Relaxed surfaces of Ga2ZnSnN4 (I-4)

Miller indices refer to the conventional cell with roughly a = 4.6 Å, c = 9.2 Å. A slab's termination, or an adsorbate's site, needn't be the most stable one. Unless it was free, the lattice is the bulk crystal's, which may come from another functional.

A (112) slab (16 Ga, 32 N, 8 Sn and 8 Zn atoms), relaxed in r2SCAN with the first 24 atoms held:
64
Lattice="6.5585 0 0 0 11.2961 0 0 0 24.9647" pbc="T T F"
Ga 1.64 0.984 10.532
Zn 4.919 0.984 10.532
Ga 0 3.808 10.532
Sn 3.279 3.808 10.532
Ga 1.64 6.632 10.532
Zn 4.919 6.632 10.532
Ga 0 9.456 10.532
Sn 3.279 9.456 10.532
N 1.709 0.975 12.48
N 6.5 3.774 12.485
N 1.709 6.623 12.48
N 6.5 9.422 12.485
N 4.849 1.044 12.576
N 3.338 3.855 12.598
N 4.849 6.692 12.576
N 3.338 9.503 12.598
Sn 0 0.064 13.202
Ga 3.279 0.064 13.202
Zn 1.64 2.888 13.202
Ga 4.919 2.888 13.202
Sn 0 5.712 13.202
Ga 3.279 5.712 13.202
Zn 1.64 8.536 13.202
Ga 4.919 8.536 13.202
N 1.679 2.776 7.298
N 4.851 2.792 7.313
N 3.371 5.669 7.309
N 6.482 11.152 7.303
N 4.914 8.495 7.416
N 3.32 11.277 7.476
Ga 3.256 1.829 7.759
Sn 6.548 1.826 7.804
Zn 1.914 4.548 7.844
Sn 0.274 7.983 7.783
Ga 4.879 10.363 7.842
Zn 1.635 10.628 7.828
Ga 4.649 4.498 7.9
Ga 3.642 7.327 8.002
N 3.233 1.863 9.921
N 5.008 4.738 9.853
N 3.22 7.51 9.904
N 0.074 7.602 9.946
N 4.988 10.363 9.93
N 0.051 1.95 10.01
N 1.56 4.806 9.952
N 1.568 10.421 9.999
N 3.254 0.066 15.243
N 4.985 2.844 15.229
N 3.253 5.717 15.23
N 4.985 8.494 15.231
N 0.075 0.108 15.422
N 1.672 2.921 15.378
N 0.073 5.757 15.399
N 1.67 8.563 15.434
Ga 0.059 2.02 15.601
Zn 4.914 4.757 15.595
Ga 0.054 7.659 15.607
Ga 1.692 10.415 15.61
Zn 4.916 10.405 15.593
Ga 1.696 4.773 15.706
Sn 3.364 1.928 16.388
Sn 3.381 7.55 16.408
N 0.007 2.056 18.388
N 0.059 1.966 19.479

A (100) slab (10 Ga, 20 N, 5 Sn and 5 Zn atoms), relaxed in r2SCAN:
40
Lattice="4.6376 0 0 0 9.1972 0 0 0 25.8892" pbc="T T F"
N 1.05 6.007 5.199
N 1.076 5.974 6.293
Sn 2.191 0.165 8.088
Ga 2.761 4.239 8.296
Zn 4.607 2.4 8.501
Ga 4.131 7.43 8.522
N 3.437 5.824 9.323
N 1.289 3.542 9.443
N 1.016 8.13 9.471
N 3.447 1.214 9.563
Ga 4.632 0.114 10.639
Ga 2.334 2.371 10.649
Sn 0.039 4.743 10.603
Zn 2.251 7.002 10.592
N 1.15 1.267 11.716
N 3.403 3.564 11.771
N 3.556 8.118 11.768
N 1.174 5.868 11.885
Sn 2.319 0.081 12.945
Zn 0 2.427 12.945
Ga 2.319 4.695 12.945
Ga 0 7.005 12.945
N 3.464 5.868 14.004
N 1.235 3.564 14.118
N 1.082 8.118 14.121
N 3.488 1.267 14.173
Ga 0.005 0.114 15.25
Ga 2.303 2.371 15.24
Sn 4.599 4.743 15.287
Zn 2.387 7.002 15.297
N 1.191 1.214 16.326
N 3.349 3.542 16.446
N 3.621 8.13 16.418
N 1.2 5.824 16.566
Zn 0.03 2.4 17.388
Ga 0.506 7.43 17.367
Ga 1.877 4.239 17.593
Sn 2.447 0.165 17.801
N 3.562 5.974 19.596
N 3.587 6.007 20.69

A (112) slab (8 Ga, 16 N, 4 Sn and 4 Zn atoms), relaxed in r2SCAN with the first 16 atoms held:
32
Lattice="5.6481 0 0 0 6.5585 0 0 0 23.0121" pbc="T T F"
N 3.778 3.22 9.815
N 0.929 4.989 9.81
N 3.697 0.059 9.928
N 0.86 1.57 9.906
Ga 1.84 0 10.532
Ga 4.664 1.64 10.532
Sn 1.84 3.279 10.532
Zn 4.664 4.919 10.532
N 4.673 1.709 12.48
N 1.874 6.5 12.485
N 1.793 3.338 12.598
N 4.604 4.849 12.576
Sn 5.584 0 13.202
Zn 2.76 1.64 13.202
Ga 5.584 3.279 13.202
Ga 2.76 4.919 13.202
N 2.845 1.744 7.257
N 2.783 4.869 7.341
N 0.079 6.547 7.285
Zn 0.938 1.702 7.379
N 5.622 3.344 7.401
Sn 3.762 0.018 7.773
Ga 3.763 3.314 7.773
Ga 0.941 4.934 7.772
N 5.582 3.258 15.25
N 2.809 4.989 15.242
N 5.542 0.077 15.43
N 2.734 1.676 15.443
Ga 3.637 0.06 15.606
Ga 0.881 1.696 15.619
Zn 0.897 4.919 15.596
Sn 3.74 3.385 16.418

A (112) slab (8 Ga, 16 N, 4 Sn and 4 Zn atoms), relaxed in r2SCAN with the first 16 atoms held:
32
Lattice="5.6481 0 0 0 6.5585 0 0 0 23.0121" pbc="T T F"
N 3.778 3.22 9.815
N 0.929 4.989 9.81
N 3.697 0.059 9.928
N 0.86 1.57 9.906
Ga 1.84 0 10.532
Ga 4.664 1.64 10.532
Sn 1.84 3.279 10.532
Zn 4.664 4.919 10.532
N 4.673 1.709 12.48
N 1.874 6.5 12.485
N 1.793 3.338 12.598
N 4.604 4.849 12.576
Sn 5.584 0 13.202
Zn 2.76 1.64 13.202
Ga 5.584 3.279 13.202
Ga 2.76 4.919 13.202
N 2.834 1.733 7.283
N 2.773 4.858 7.347
N 0.074 6.535 7.303
N 5.616 3.332 7.439
Zn 0.928 1.684 7.495
Sn 3.757 0.007 7.769
Ga 3.756 3.304 7.765
Ga 0.933 4.923 7.765
N 5.582 3.257 15.248
N 2.808 4.988 15.241
N 5.541 0.077 15.43
N 2.733 1.676 15.441
Ga 3.635 0.06 15.609
Ga 0.881 1.696 15.619
Zn 0.895 4.919 15.593
Sn 3.74 3.385 16.417

A (110) slab (8 Ga, 16 N, 4 Sn and 4 Zn atoms), relaxed in r2SCAN with the first 16 atoms held:
32
Lattice="5.6481 0 0 -1.8402 5.3399 0 0 0 25.886" pbc="T T F"
N 2.815 1.948 10.419
Ga 2.824 0 10.489
Zn -0.92 2.67 10.489
N -0.86 4.714 10.559
Ga 0 0 12.129
Sn 1.904 2.67 12.129
N 1.951 4.736 12.07
N -0.034 1.953 12.187
N -0.929 4.618 13.699
Zn 2.824 0 13.768
N 2.884 2.044 13.838
Ga -0.92 2.67 13.768
N 0.047 2.066 15.349
Sn 0 0 15.408
Ga 1.904 2.67 15.408
N 1.87 4.623 15.467
N -0.866 4.592 7.163
N 2.942 1.978 7.316
Zn 2.651 0.119 7.396
Ga 4.572 2.789 7.447
N 0.085 2.047 8.786
Ga 1.922 2.665 8.776
Sn 3.807 5.336 8.797
N 1.883 4.609 8.913
N 2.844 1.944 17
Ga 2.815 0 17.061
Zn -0.913 2.687 17.077
N -0.861 4.712 17.157
Ga 5.468 0.178 18.474
Sn 1.837 2.712 18.661
N 1.948 4.739 18.66
N -0.031 1.984 18.825

A (102) slab (14 Ga, 28 N, 7 Sn and 7 Zn atoms), relaxed in r2SCAN with the first 24 atoms held:
56
Lattice="4.6376 0 0 0 13.062 0 0 0 24.2042" pbc="T T F"
N 1.152 0.059 10.405
N 1.25 3.249 10.447
Ga 2.319 1.619 10.461
Ga 2.319 4.884 10.461
N 1.167 6.461 10.533
Zn 2.319 8.15 10.461
N 1.069 9.769 10.458
Sn 2.319 11.415 10.461
N 3.471 4.944 12.038
N 3.387 1.591 12.091
Sn 0 3.238 12.094
Ga 0 6.503 12.094
N 3.569 8.133 12.08
Ga 0 9.769 12.094
Zn 0 13.034 12.094
N 3.486 11.345 12.166
Ga 2.319 1.591 13.726
Zn 2.319 4.857 13.726
N 1.069 6.476 13.723
Sn 2.319 8.122 13.726
N 1.152 9.828 13.671
Ga 2.319 11.388 13.726
N 1.25 13.018 13.713
N 1.167 3.168 13.799
N 1.186 3.362 7.074
N 1.305 6.546 7.214
N 1.145 9.749 7.222
N 1.054 13.038 7.156
Sn 2.127 1.627 7.325
Ga 2.126 4.899 7.428
Zn 2.067 11.4 7.358
Ga 2.11 8.235 7.455
Ga 0.01 9.826 8.746
Zn 0.004 3.247 8.79
N 3.436 4.867 8.823
Sn 4.629 6.55 8.808
N 3.495 8.244 8.777
N 3.555 11.437 8.786
Ga 4.633 13.044 8.794
N 3.513 1.587 8.872
N 3.482 1.653 15.324
Ga 0.009 3.187 15.394
N 3.604 4.839 15.374
Ga 4.626 6.486 15.373
N 3.495 8.043 15.448
N 3.414 11.336 15.357
Sn 4.637 12.995 15.413
Zn 4.636 9.737 15.461
Zn 2.099 1.531 16.812
Sn 2.144 4.818 16.821
Ga 2.102 8.161 16.784
Ga 2.086 11.306 16.774
N 1.087 3.163 17.017
N 1.156 6.551 16.952
N 1.232 9.718 17.072
N 1.216 12.918 17.054
